Relaxed point defects in ZnSe2Li2 (Pmm2)

Each is one defect in a periodic cell, named by the atoms that it adds and removes. Nearby atoms may have rearranged, and its site needn't be the most stable one. Unless it was free, the lattice is the bulk crystal's, which may come from another functional.

Zn in place of one Se atom (Li96Se95Zn49, charge -2), loosely relaxed in r2SCAN+rVV10:
240
Lattice="8.2092 -8.2205 0 -8.2092 -8.2205 0 0 0 -34.5841" pbc="T T T"
Zn -4.07 -12.331 -33.146
Zn 0.036 -12.331 -33.146
Zn -8.173 -8.218 -33.145
Zn -4.07 -8.22 -33.146
Zn 0.036 -8.219 -33.146
Zn 4.141 -8.219 -33.147
Zn -4.071 -4.11 -33.145
Zn 0.036 -4.11 -33.147
Se -2.014 -12.346 -31.771
Se 2.09 -12.333 -31.764
Se -6.119 -8.212 -31.765
Se -2.017 -8.219 -31.771
Se 2.088 -8.208 -31.768
Se 6.195 -8.198 -31.771
Se -2.018 -4.106 -31.771
Se 2.087 -4.116 -31.767
Li -6.11 -10.276 -30.393
Li -2.006 -10.285 -30.401
Li 2.101 -10.267 -30.393
Li -6.121 -6.162 -30.359
Li -2.022 -6.162 -30.391
Li 2.095 -6.162 -30.365
Li -2.006 -2.039 -30.401
Li -2 -14.383 -30.339
Li -4.057 -12.354 -30.08
Li 0.048 -12.343 -30.064
Li -8.162 -8.201 -30.065
Li -4.054 -8.23 -30.052
Li 0.028 -8.219 -30.075
Li 4.154 -8.189 -30.084
Li 0.029 -4.104 -30.073
Li -4.054 -4.093 -30.048
Se -4.031 -10.309 -28.792
Se 0.044 -10.28 -28.793
Se 4.183 -10.233 -28.792
Se -4.067 -6.163 -28.768
Se 0.042 -6.162 -28.778
Se 0.041 -2.043 -28.793
Se 0.038 -14.383 -28.738
Se 4.162 -6.163 -28.737
Zn -6.101 -10.302 -27.373
Zn 2.116 -10.237 -27.374
Zn -1.989 -10.399 -27.289
Zn 6.223 -10.143 -27.282
Zn -6.123 -6.166 -27.269
Zn -2.017 -6.164 -27.325
Zn 2.095 -6.163 -27.316
Zn -2.011 -14.386 -27.204
Se 2.132 -12.257 -26.063
Se -6.09 -8.288 -26.055
Se -1.98 -8.261 -26.067
Se -1.978 -4.067 -26.067
Se 2.084 -8.217 -26.01
Se 2.086 -4.108 -26.012
Se -1.913 -12.354 -25.863
Se 6.298 -8.189 -25.854
Zn -4.03 -8.256 -24.713
Zn 0.025 -8.181 -24.652
Zn -4.026 -4.073 -24.711
Zn 0.03 -4.144 -24.652
Zn -4.038 -12.343 -24.626
Zn 4.167 -8.208 -24.627
Zn 0.443 -12.341 -24.151
Zn -7.779 -8.201 -24.121
Zn -0.542 -14.364 -23.36
Se -4.025 -6.165 -23.407
Se -4.133 -10.274 -23.27
Se 4.076 -10.277 -23.27
Se -0.102 -6.163 -23.274
Se 3.84 -6.167 -23.275
Se -0.008 -10.118 -23.211
Se -0.011 -2.212 -23.203
Zn 1.776 -14.398 -23.073
Zn -2.09 -10.287 -21.906
Zn 6.115 -10.272 -21.901
Zn -2.117 -6.17 -21.876
Zn 1.891 -6.169 -21.885
Zn 5.885 -6.193 -21.948
Zn 2.026 -10.281 -21.837
Zn 2.027 -2.055 -21.83
Se 1.984 -12.423 -20.688
Se -6.225 -8.132 -20.683
Se -2.156 -12.328 -20.522
Se -2.142 -8.221 -20.519
Se 2.001 -8.204 -20.495
Se 6.052 -8.244 -20.504
Se -2.142 -4.119 -20.519
Se 2.005 -4.136 -20.493
Zn -0.004 -16.431 -19.303
Zn -0.009 -12.356 -19.315
Zn 3.932 -12.348 -19.267
Zn -4.278 -8.212 -19.264
Zn -0.077 -8.241 -19.198
Zn 4.047 -8.25 -19.15
Zn -0.076 -4.101 -19.197
Zn 4.06 -4.098 -19.153
Se -0.047 -14.39 -17.855
Se -0.061 -10.313 -17.845
Se 4.021 -10.321 -17.81
Se -4.183 -10.243 -17.81
Se -4.185 -6.168 -17.839
Se -0.062 -6.171 -17.815
Se 4.058 -6.173 -17.794
Se -0.063 -2.031 -17.838
Zn 1.984 -14.389 -16.515
Zn -2.111 -10.276 -16.522
Zn 1.972 -10.295 -16.504
Zn 6.093 -10.284 -16.521
Zn -2.139 -6.169 -16.519
Zn 1.998 -6.168 -16.501
Zn 6.132 -6.166 -16.514
Zn 1.976 -2.044 -16.503
Se 6.121 -8.226 -15.05
Se -2.087 -12.33 -15.047
Se 2.005 -12.342 -15.033
Se -6.204 -8.216 -15.033
Se -2.089 -8.222 -15.048
Se 2.009 -8.229 -15.043
Se -2.089 -4.115 -15.047
Se 2.01 -4.108 -15.041
Li 4.07 -12.334 -13.654
Li -4.139 -8.221 -13.654
Li 4.071 -8.224 -13.656
Li 4.072 -4.111 -13.655
Li -0.039 -12.333 -13.642
Li -0.036 -8.222 -13.647
Li 8.17 -8.222 -13.644
Li -0.036 -4.112 -13.646
Li 2.019 -14.388 -13.518
Li -2.079 -10.276 -13.528
Li 2.023 -10.283 -13.522
Li 6.13 -10.279 -13.528
Li -2.079 -6.168 -13.527
Li 2.022 -6.168 -13.522
Li 6.127 -6.168 -13.53
Li 2.023 -2.053 -13.521
Se -0.029 -14.388 -12.037
Se -4.128 -10.277 -12.043
Se -0.025 -10.276 -12.039
Se 4.081 -10.277 -12.043
Se -4.128 -6.166 -12.042
Se -0.025 -6.167 -12.039
Se 4.08 -6.167 -12.044
Se -0.025 -2.057 -12.039
Li -0.017 -12.332 -10.568
Li 4.09 -12.332 -10.571
Li -4.12 -8.221 -10.571
Li -0.015 -8.221 -10.568
Li 4.089 -8.221 -10.572
Li 8.193 -8.221 -10.567
Li -0.016 -4.111 -10.568
Li 4.09 -4.111 -10.572
Li 2.033 -14.386 -10.547
Li -2.072 -10.276 -10.546
Li 2.034 -10.276 -10.547
Li 6.137 -10.276 -10.546
Li -2.073 -6.166 -10.546
Li 2.034 -6.166 -10.546
Li 6.135 -6.166 -10.546
Li 2.034 -2.056 -10.546
Se -2.065 -12.331 -9.028
Se 2.041 -12.331 -9.03
Se -6.168 -8.221 -9.029
Se -2.065 -8.22 -9.029
Se 2.041 -8.22 -9.029
Se 6.144 -8.221 -9.029
Se -2.064 -4.11 -9.028
Se 2.041 -4.111 -9.03
Li 2.048 -14.386 -7.532
Li -0.008 -12.33 -7.534
Li 4.097 -12.33 -7.533
Li -2.057 -10.275 -7.532
Li 2.048 -10.276 -7.532
Li 6.152 -10.275 -7.532
Li -4.112 -8.22 -7.533
Li -0.008 -8.22 -7.534
Li 4.097 -8.22 -7.533
Li 8.202 -8.22 -7.534
Li -2.057 -6.165 -7.531
Li 2.048 -6.165 -7.531
Li 6.152 -6.165 -7.531
Li -0.008 -4.11 -7.533
Li 4.097 -4.11 -7.533
Li 2.048 -2.055 -7.532
Se -0.002 -14.385 -6.019
Se -4.106 -10.275 -6.02
Se -0.002 -10.275 -6.02
Se 4.103 -10.275 -6.02
Se -4.106 -6.165 -6.019
Se -0.002 -6.165 -6.019
Se 4.103 -6.165 -6.019
Se -0.002 -2.055 -6.02
Li -2.051 -14.384 -4.495
Li -4.1 -12.329 -4.521
Li 0.004 -12.329 -4.521
Li -6.155 -10.274 -4.498
Li -2.051 -10.275 -4.496
Li 2.054 -10.274 -4.498
Li -8.205 -8.22 -4.521
Li -4.1 -8.22 -4.521
Li 0.004 -8.22 -4.521
Li 4.109 -8.22 -4.52
Li -6.155 -6.164 -4.497
Li -2.051 -6.164 -4.496
Li 2.054 -6.164 -4.496
Li -4.1 -4.109 -4.521
Li 0.004 -4.109 -4.521
Li -2.051 -2.053 -4.496
Se -2.044 -12.329 -3.009
Se 2.061 -12.328 -3.011
Se -6.148 -8.22 -3.011
Se -2.044 -8.22 -3.01
Se 2.06 -8.219 -3.01
Se 6.166 -8.219 -3.009
Se -2.044 -4.108 -3.01
Se 2.06 -4.108 -3.011
Li -4.095 -12.328 -1.549
Li 0.012 -12.328 -1.549
Li -8.197 -8.22 -1.548
Li -4.094 -8.221 -1.548
Li 0.011 -8.221 -1.548
Li 4.115 -8.219 -1.549
Li -4.094 -4.106 -1.548
Li 0.011 -4.107 -1.548
Li -2.036 -14.384 -1.416
Li -6.142 -10.274 -1.416
Li -2.038 -10.275 -1.413
Li 2.067 -10.273 -1.416
Li -6.14 -6.163 -1.422
Li -2.038 -6.163 -1.419
Li 2.065 -6.163 -1.42
Li -2.037 -2.053 -1.413
Se 0.024 -14.384 -0.016
Se -4.087 -10.275 -0.011
Se 0.02 -10.274 -0.01
Se 4.122 -10.274 -0.011
Se -4.087 -6.164 -0.013
Se 0.017 -6.164 -0.014
Se 4.121 -6.163 -0.016
Se 0.02 -2.053 -0.01

Zn in place of one Se atom (Li96Se95Zn49, charge +1, atomic moments summing to 0.5 μB), relaxed in r2SCAN+rVV10:
240
Lattice="8.2092 -8.2205 0 -8.2092 -8.2205 0 0 0 -34.5841" pbc="T T T"
Se 0.004 -10.266 -34.573
Se 4.098 -10.266 -34.573
Se -4.133 -10.24 -34.565
Se 0.021 -6.144 -34.56
Se 4.082 -6.144 -34.56
Se 0.027 -2.019 -34.563
Se -0.005 -14.402 -34.525
Se -4.101 -6.182 -34.525
Zn -4.038 -12.319 -33.181
Zn 0 -12.306 -33.162
Zn 4.104 -12.306 -33.163
Zn 0.076 -8.214 -33.167
Zn 4.026 -8.214 -33.166
Zn -0.067 -4.099 -33.18
Zn -3.92 -8.175 -33.05
Zn 8.021 -8.173 -33.05
Zn -6.159 -9.17 -32.435
Se 2.052 -12.418 -31.761
Se 2.052 -3.767 -31.794
Se -2.04 -12.321 -31.746
Se -1.903 -8.23 -31.705
Se 6.006 -8.23 -31.705
Se 2.051 -8.149 -31.711
Se -2.065 -4.1 -31.745
Li -6.157 -6.449 -30.699
Li 2.052 -10.296 -30.456
Li 2.052 -6.003 -30.456
Li -1.951 -10.299 -30.374
Li 6.055 -10.299 -30.373
Li -2.008 -6.152 -30.406
Li 6.112 -6.151 -30.406
Li 0.066 -12.382 -30.072
Li 4.039 -12.382 -30.072
Li -4.049 -12.263 -30.1
Li -3.881 -8.31 -30.138
Li 7.985 -8.31 -30.138
Li -0.056 -4.042 -30.1
Li 0.076 -8.201 -30.004
Li 4.027 -8.201 -30.004
Li 2.052 -2.059 -30.013
Se 0.03 -14.479 -28.849
Se 0.023 -10.308 -28.754
Se 4.081 -10.307 -28.755
Se -4.135 -6.258 -28.849
Se 0.016 -6.103 -28.774
Se 4.088 -6.103 -28.774
Se -4.086 -10.263 -28.708
Se -0.019 -2.042 -28.707
Zn -2.03 -14.399 -27.376
Zn -6.157 -6.196 -27.379
Zn -2.075 -6.178 -27.377
Zn -2.007 -10.282 -27.297
Zn 2.052 -10.302 -27.312
Zn 6.111 -10.281 -27.297
Zn 2.052 -6.146 -27.326
Zn -6.157 -10.27 -27.224
Se -2.031 -12.358 -26.008
Se 2.053 -12.372 -26.009
Se -6.157 -8.2 -25.962
Se -2.035 -8.211 -26.004
Se 2.052 -8.22 -26.01
Se 6.142 -8.211 -26.003
Se -2.073 -4.138 -26.009
Se 2.052 -4.121 -25.954
Zn 0.01 -12.355 -24.619
Zn -4.077 -12.339 -24.616
Zn -4.081 -8.22 -24.613
Zn 0.014 -8.216 -24.619
Zn 4.091 -8.216 -24.619
Zn 8.187 -8.22 -24.613
Zn -4.114 -4.134 -24.62
Zn -0.028 -4.118 -24.615
Se -0.003 -14.395 -23.263
Se -4.092 -10.281 -23.28
Se 0.007 -10.287 -23.293
Se 4.099 -10.286 -23.292
Se -4.1 -6.174 -23.262
Se -0.001 -6.168 -23.27
Se 4.106 -6.168 -23.269
Se -0.011 -2.06 -23.28
Zn -2.037 -10.284 -21.91
Zn 2.053 -10.286 -21.913
Zn 6.143 -10.284 -21.911
Zn -6.157 -6.179 -21.904
Zn -2.049 -6.173 -21.9
Zn 2.053 -6.165 -21.905
Zn 6.155 -6.173 -21.9
Zn 2.053 -2.067 -21.919
Se -2.05 -12.335 -20.564
Se 2.054 -12.338 -20.569
Se -6.156 -8.235 -20.571
Se -2.049 -8.23 -20.565
Se 2.054 -8.228 -20.572
Se 6.155 -8.231 -20.566
Se -2.053 -4.114 -20.564
Se 2.054 -4.112 -20.567
Zn 0.004 -12.336 -19.2
Zn -4.104 -8.231 -19.199
Zn 0.006 -8.226 -19.197
Zn 4.102 -8.226 -19.196
Zn -4.106 -4.116 -19.199
Zn 0.001 -4.111 -19.2
Zn 4.106 -4.111 -19.2
Zn 0.001 -0.012 -19.199
Se 0.002 -14.392 -17.851
Se -4.104 -6.172 -17.85
Se -4.102 -10.282 -17.844
Se 0.004 -10.283 -17.847
Se 4.105 -10.283 -17.848
Se 0.003 -6.167 -17.849
Se 4.106 -6.167 -17.85
Se 0.001 -2.063 -17.844
Zn -2.048 -10.281 -16.491
Zn 2.055 -10.281 -16.49
Zn -6.156 -6.173 -16.494
Zn -2.051 -6.172 -16.495
Zn 2.055 -6.17 -16.493
Zn 6.159 -6.172 -16.495
Zn -2.053 -2.061 -16.492
Zn 2.055 -2.06 -16.49
Se -2.051 -12.336 -15.072
Se 2.052 -12.337 -15.072
Se -6.157 -8.224 -15.069
Se -2.052 -8.224 -15.07
Se 2.053 -8.224 -15.07
Se 6.157 -8.224 -15.07
Se -2.053 -4.116 -15.072
Se 2.053 -4.114 -15.07
Li 0 -12.334 -13.644
Li -4.104 -8.222 -13.643
Li 0 -8.222 -13.643
Li 4.104 -8.222 -13.643
Li -4.105 -4.113 -13.643
Li 0 -4.113 -13.644
Li 4.105 -4.113 -13.644
Li 0 -0.002 -13.643
Li -2.052 -10.279 -13.507
Li 2.052 -10.279 -13.507
Li -6.157 -6.168 -13.506
Li -2.052 -6.168 -13.506
Li 2.052 -6.168 -13.506
Li 6.157 -6.168 -13.506
Li -2.053 -2.058 -13.507
Li 2.052 -2.058 -13.506
Se 0 -14.388 -12.056
Se -4.104 -10.277 -12.057
Se 0 -10.278 -12.057
Se 4.104 -10.278 -12.057
Se -4.105 -6.167 -12.056
Se 0 -6.167 -12.056
Se 4.104 -6.167 -12.056
Se -0.001 -2.057 -12.057
Li 0 -12.332 -10.565
Li -4.105 -8.222 -10.565
Li 0 -8.222 -10.566
Li 4.104 -8.222 -10.565
Li -4.105 -4.112 -10.565
Li -0.001 -4.111 -10.566
Li 4.104 -4.111 -10.566
Li -0.001 -0.002 -10.565
Li -2.052 -10.277 -10.54
Li 2.052 -10.278 -10.54
Li -6.157 -6.167 -10.539
Li -2.052 -6.167 -10.54
Li 2.052 -6.167 -10.54
Li 6.156 -6.167 -10.54
Li -2.053 -2.056 -10.54
Li 2.052 -2.056 -10.54
Se -2.052 -12.332 -9.03
Se 2.052 -12.332 -9.028
Se -6.157 -8.221 -9.029
Se -2.052 -8.222 -9.03
Se 2.052 -8.223 -9.029
Se 6.156 -8.222 -9.03
Se -2.053 -4.111 -9.03
Se 2.052 -4.111 -9.03
Li -0.001 -12.332 -7.534
Li -2.052 -10.277 -7.533
Li 2.052 -10.278 -7.53
Li -4.104 -8.22 -7.535
Li -0.001 -8.223 -7.535
Li 4.104 -8.223 -7.535
Li 8.207 -8.22 -7.535
Li -6.158 -6.166 -7.53
Li -2.053 -6.167 -7.533
Li 2.052 -6.166 -7.535
Li 6.157 -6.167 -7.533
Li -4.105 -4.112 -7.534
Li -0.001 -4.11 -7.537
Li 4.105 -4.11 -7.537
Li -2.054 -2.057 -7.533
Li 2.052 -2.056 -7.534
Se -0.002 -14.385 -6.004
Se -4.102 -10.274 -6.007
Se -0.001 -10.278 -6.002
Se 4.104 -10.278 -6.002
Se -4.103 -6.164 -6.004
Se -0.003 -6.165 -6.007
Se 4.106 -6.165 -6.007
Se -0.003 -2.054 -6.007
Li -4.101 -12.329 -4.535
Li -0.001 -12.333 -4.522
Li -6.158 -10.269 -4.517
Li -2.052 -10.274 -4.499
Li 2.052 -10.281 -4.5
Li 6.155 -10.274 -4.499
Li -4.102 -8.219 -4.529
Li -0.001 -8.22 -4.531
Li 4.105 -8.22 -4.531
Li 8.206 -8.219 -4.529
Li -6.158 -6.165 -4.504
Li -2.052 -6.162 -4.498
Li 2.052 -6.166 -4.514
Li 6.155 -6.162 -4.498
Li -4.105 -4.113 -4.522
Li -0.005 -4.109 -4.534
Se -2.055 -12.327 -2.972
Se 2.052 -12.343 -2.972
Se -6.157 -8.212 -2.987
Se -2.053 -8.212 -2.979
Se 2.052 -8.216 -2.988
Se 6.157 -8.212 -2.979
Se -2.051 -4.106 -2.971
Se 2.051 -4.104 -3
Li 0 -16.414 -1.563
Li -0.001 -12.332 -1.557
Li -4.106 -8.193 -1.563
Li 0.003 -8.213 -1.57
Li 4.1 -8.213 -1.57
Li -4.105 -4.111 -1.557
Li 0.011 -4.115 -1.577
Li 4.092 -4.115 -1.578
Li -6.158 -10.267 -1.481
Li -2.051 -10.259 -1.429
Li 2.051 -10.278 -1.438
Li 6.154 -10.259 -1.428
Li -6.158 -6.175 -1.394
Li -2.047 -6.162 -1.402
Li 2.052 -6.154 -1.445
Li 6.15 -6.163 -1.402

Zn in place of one Se atom (Li96Se95Zn49, charge -1, atomic moments summing to 0.6 μB), relaxed in r2SCAN+rVV10:
240
Lattice="8.2092 -8.2205 0 -8.2092 -8.2205 0 0 0 -34.5841" pbc="T T T"
Zn -4.072 -12.33 -33.147
Zn 0.042 -12.328 -33.143
Zn -8.178 -8.217 -33.148
Zn -4.071 -8.219 -33.149
Zn 0.038 -8.216 -33.147
Zn 4.141 -8.218 -33.148
Zn -4.07 -4.108 -33.144
Zn 0.034 -4.109 -33.146
Se -2.016 -12.34 -31.758
Se -6.126 -8.191 -31.761
Se -2.018 -8.202 -31.76
Se 2.091 -8.206 -31.752
Se 6.191 -8.207 -31.753
Se -2.019 -4.092 -31.752
Se 2.085 -4.108 -31.751
Se 2.095 -12.309 -31.742
Li -2.012 -14.38 -30.36
Li -6.123 -10.254 -30.418
Li -2.014 -10.27 -30.424
Li 2.104 -10.25 -30.371
Li 2.096 -6.156 -30.372
Li -6.123 -6.142 -30.373
Li -2.019 -6.147 -30.39
Li -2.012 -2.036 -30.373
Li -4.059 -12.34 -30.071
Li 0.035 -12.325 -30.072
Li -8.165 -8.196 -30.074
Li -4.074 -8.184 -30.09
Li 0.033 -8.203 -30.083
Li 4.148 -8.2 -30.072
Li 0.032 -4.089 -30.068
Li -4.05 -4.064 -30.036
Se -4.081 -10.255 -28.818
Se 0.044 -10.261 -28.777
Se 0.036 -6.148 -28.761
Se 0.022 -2.026 -28.757
Se 0.026 -14.372 -28.739
Se 4.189 -10.219 -28.706
Se 4.16 -6.165 -28.722
Se -4.078 -6.134 -28.749
Zn -6.122 -10.276 -27.371
Zn -2.037 -10.243 -27.383
Zn 2.066 -14.344 -27.294
Zn 2.099 -10.264 -27.324
Zn 2.089 -6.162 -27.317
Zn -2.02 -6.094 -27.326
Zn -2 -14.396 -27.227
Zn 6.246 -10.102 -27.211
Se -1.967 -8.193 -26.055
Se -2.093 -12.251 -26.031
Se 2.027 -12.285 -25.975
Se -6.063 -8.241 -26.043
Se 2.113 -8.21 -25.987
Se 2.046 -4.088 -26.011
Se -2.046 -4.039 -25.996
Se 6.376 -8.116 -25.762
Zn -4.002 -8.226 -24.705
Zn -4.111 -12.303 -24.633
Zn 4.092 -12.307 -24.643
Zn -0.092 -12.214 -24.566
Zn 0.046 -8.154 -24.644
Zn 4.193 -8.184 -24.62
Zn -0.001 -4.095 -24.641
Zn -7.642 -8.142 -24.141
Zn -0.224 -14.191 -23.274
Se -4.129 -10.255 -23.273
Se 4.084 -10.264 -23.27
Se -0.042 -10.149 -23.265
Se -4.04 -6.185 -23.338
Se -0.044 -6.131 -23.275
Se 3.964 -6.13 -23.283
Se 0.013 -2.122 -23.209
Zn -6.249 -6.749 -22.442
Zn 6.025 -6.079 -21.979
Zn 2.007 -10.356 -21.917
Zn -2.087 -10.267 -21.907
Zn 6.125 -10.264 -21.903
Zn -2.077 -6.167 -21.907
Zn 1.975 -6.21 -21.91
Zn 2.052 -2.161 -21.846
Se 1.943 -12.535 -20.782
Se 2.017 -8.271 -20.553
Se 6.091 -8.201 -20.565
Se -2.145 -12.288 -20.515
Se -6.166 -8.312 -20.515
Se -2.096 -8.211 -20.529
Se 2.018 -4.192 -20.491
Se -2.125 -4.116 -20.548
Zn -0.002 -12.369 -19.316
Zn 3.927 -12.4 -19.332
Zn 4.068 -8.255 -19.203
Zn -4.134 -8.229 -19.163
Zn -0.029 -8.244 -19.204
Zn 8.147 -8.226 -19.24
Zn -0.07 -4.126 -19.197
Zn 4.067 -4.113 -19.146
Se -0.041 -14.392 -17.86
Se -0.027 -10.326 -17.871
Se 4.018 -10.349 -17.888
Se -4.151 -10.279 -17.787
Se -4.165 -6.161 -17.837
Se -0.049 -6.185 -17.828
Se 4.067 -6.196 -17.821
Se -0.062 -2.062 -17.843
Zn 1.995 -14.396 -16.51
Zn -2.064 -10.306 -16.511
Zn 2.003 -10.294 -16.513
Zn 6.071 -10.311 -16.544
Zn -2.109 -6.172 -16.511
Zn 2.011 -6.173 -16.505
Zn 6.128 -6.175 -16.513
Zn 1.984 -2.055 -16.498
Se -2.087 -12.349 -15.053
Se 2.006 -12.344 -15.055
Se -6.208 -8.223 -15.053
Se -2.091 -8.235 -15.07
Se 2.009 -8.238 -15.065
Se 6.107 -8.247 -15.081
Se -2.097 -4.123 -15.061
Se 2.006 -4.118 -15.057
Li 4.062 -12.342 -13.655
Li -4.144 -8.229 -13.661
Li -0.041 -8.23 -13.656
Li 4.063 -8.233 -13.661
Li 8.158 -8.232 -13.656
Li -0.043 -4.119 -13.652
Li 4.065 -4.119 -13.657
Li -0.04 -12.342 -13.644
Li 2.011 -14.394 -13.518
Li -2.089 -10.285 -13.526
Li 2.013 -10.287 -13.524
Li 6.119 -10.286 -13.531
Li -2.089 -6.179 -13.527
Li 2.013 -6.177 -13.525
Li 6.117 -6.185 -13.529
Li 2.013 -2.061 -13.519
Se -0.039 -14.397 -12.053
Se -4.138 -10.282 -12.058
Se -0.035 -10.282 -12.055
Se 4.071 -10.283 -12.058
Se -4.138 -6.173 -12.057
Se -0.035 -6.173 -12.057
Se 4.07 -6.174 -12.059
Se -0.036 -2.062 -12.055
Li -0.028 -12.337 -10.572
Li 4.079 -12.337 -10.575
Li 2.022 -10.28 -10.55
Li -4.131 -8.226 -10.574
Li -0.027 -8.226 -10.573
Li 4.078 -8.227 -10.575
Li 8.182 -8.227 -10.571
Li 2.022 -6.17 -10.55
Li -0.027 -4.116 -10.573
Li 4.078 -4.116 -10.576
Li 2.021 -14.391 -10.549
Li -2.084 -10.279 -10.549
Li 6.125 -10.28 -10.55
Li -2.083 -6.17 -10.549
Li 6.124 -6.17 -10.549
Li 2.022 -2.059 -10.549
Se -2.074 -12.334 -9.038
Se 2.031 -12.335 -9.039
Se -6.177 -8.224 -9.038
Se -2.073 -8.224 -9.038
Se 2.032 -8.224 -9.039
Se 6.135 -8.224 -9.038
Se -2.073 -4.114 -9.038
Se 2.032 -4.114 -9.04
Li 2.042 -14.388 -7.534
Li -0.016 -12.332 -7.537
Li 4.089 -12.332 -7.536
Li -2.063 -10.278 -7.534
Li 2.042 -10.278 -7.534
Li 6.146 -10.278 -7.534
Li -4.121 -8.222 -7.536
Li -0.016 -8.222 -7.536
Li 4.088 -8.222 -7.536
Li 8.193 -8.222 -7.536
Li -2.063 -6.168 -7.534
Li 2.042 -6.168 -7.534
Li 6.146 -6.168 -7.534
Li -0.016 -4.112 -7.536
Li 4.089 -4.112 -7.536
Li 2.042 -2.058 -7.534
Se -0.005 -14.386 -6.022
Se -4.11 -10.276 -6.022
Se -0.005 -10.276 -6.022
Se 4.099 -10.276 -6.022
Se -4.11 -6.166 -6.021
Se -0.005 -6.166 -6.022
Se 4.099 -6.166 -6.021
Se -0.005 -2.056 -6.022
Li -2.051 -14.385 -4.495
Li -4.099 -12.331 -4.521
Li 0.006 -12.33 -4.521
Li -6.156 -10.275 -4.496
Li -2.052 -10.275 -4.496
Li 2.053 -10.275 -4.496
Li -8.203 -8.221 -4.521
Li -4.098 -8.221 -4.521
Li 0.006 -8.221 -4.521
Li 4.111 -8.221 -4.521
Li -6.156 -6.164 -4.496
Li -2.051 -6.165 -4.495
Li 2.053 -6.165 -4.496
Li -4.098 -4.11 -4.521
Li 0.006 -4.11 -4.521
Li -2.051 -2.054 -4.495
Se -2.041 -12.328 -3.004
Se 2.063 -12.328 -3.005
Se -6.145 -8.219 -3.004
Se -2.041 -8.219 -3.003
Se 2.063 -8.219 -3.004
Se 6.169 -8.219 -3.003
Se -2.041 -4.108 -3.004
Se 2.063 -4.108 -3.005
Li -4.09 -12.329 -1.55
Li 0.016 -12.327 -1.55
Li -8.193 -8.218 -1.549
Li -4.089 -8.218 -1.549
Li 0.015 -8.219 -1.549
Li 4.12 -8.219 -1.55
Li -4.089 -4.106 -1.55
Li 0.016 -4.107 -1.55
Li -2.031 -14.382 -1.413
Li -6.137 -10.274 -1.413
Li -2.032 -10.274 -1.41
Li 2.073 -10.273 -1.412
Li -6.136 -6.162 -1.416
Li -2.032 -6.162 -1.414
Li 2.072 -6.163 -1.415
Li -2.031 -2.053 -1.411
Se 0.026 -14.38 -0.002
Se -4.082 -10.273 0.001
Se 0.024 -10.272 0.002
Se 4.128 -10.272 0
Se -4.081 -6.161 -0.002
Se 0.023 -6.161 -0.002
Se 4.127 -6.162 -0.003
Se 0.024 -2.052 0.001
